PbFe2I6 (C2/m)

This crystal was modelled from PbMn2I6 (C2/m; itself a constructed crystal) by replacing Mn by Fe.

r2SCAN+rVV10: meta-GGA DFT (our DFT code), gave the structure
HSE06: hybrid DFT (our DFT code), at the r2SCAN+rVV10 geometry
rVV10: plane-wave DFT (our DFT code), relaxed for itself

Computing times, on virtual CPUs of a shared AMD EPYC server
Method | k-points | One run
r2SCAN+rVV10 (our DFT code) | 7×4×7 | 2.7 min on 4 CPUs
rVV10 (our DFT code) | 7×4×7 | 3.4 min on 2 CPUs
r2SCAN+rVV10 (our DFT code, second run) | 7×4×7 | 3.6 min on 4 CPUs
TASK (VASP) | 7×4×7 | not given
PBEsol0 (our DFT code) | 4×2×4 | 6.1 min on 4 CPUs
HSE06 (our DFT code) | 4×2×4 | 5.8 min on 4 CPUs
PBEsol+DMFT (w2dynamics) | 8×4×8 | not given
One run is the wall time to compute the 9-atom cell from scratch, at fixed geometry with those k-points, plus any analysis of its bands, orbitals and charges, which differs between methods. DMFT's k-points and times are for primitive cells, which can have fewer atoms, and one run covers its bands and all the iterations of its loop.

Spin-orbit coupling is left out of the properties listed below, though the crystal holds I and Pb. The formation energy's elemental references include the I2 molecule. Bulk PbFe2I6 was computed with parallel spins. At its relaxed geometry under rVV10, the lower of two antiparallel starts ends within 15 meV per magnetic atom, so the true order is left open.

The crystal is monoclinic (C2/m). Its primitive cell in POSCAR format:
PbFe2I6
1.0
0 4.2051 0
-2.2315 0 8.5194
8.8706 -2.1026 0.3425
Fe I Pb
2 6 1
Direct
0.3283 0.6587 0.6565
0.6717 0.3413 0.3435
0.1818 0.1254 0.3636
0.8182 0.8746 0.6364
0.168 0.5648 0.3361
0.832 0.4352 0.6639
0.4918 0.7236 0.9837
0.5082 0.2764 0.0163
0 0 0

At 0 K, r2SCAN+rVV10 finds no imaginary vibration at the zone centre.

Band gap (eV): r2SCAN+rVV10 gives 0.97, HSE06 gives 2.84, rVV10 gives 0.26
Formation energy (eV/atom): r2SCAN+rVV10 gives −0.698, rVV10 gives −0.570
Spin moment per atom (μB): r2SCAN+rVV10 gives 0.89, HSE06 gives 0.89, rVV10 gives 0.89
Volume per atom (Å³): r2SCAN+rVV10 gives 35.67, rVV10 gives 36.01

In r2SCAN+rVV10 the valence edge is mainly Fe d; the conduction edge is mainly Fe d. In VASP, rVV10 gives a band gap of 0.00 eV (while in our DFT code it gives 0.26 eV). Dynamical mean-field theory (PBEsol+DMFT in w2dynamics; U = 7.2 eV and J = 0.82 eV on Fe d; a static U of 3 eV on I p) describes the paramagnet at 600 K. Such results depend on U and J, and a gap is typically 0.6 eV off. The paramagnet is an insulator, whose states are 93% Fe d just below the gap and 1% just above. It has a gap of about 1.6 eV and unscreened d moments of up to 3.9 μB.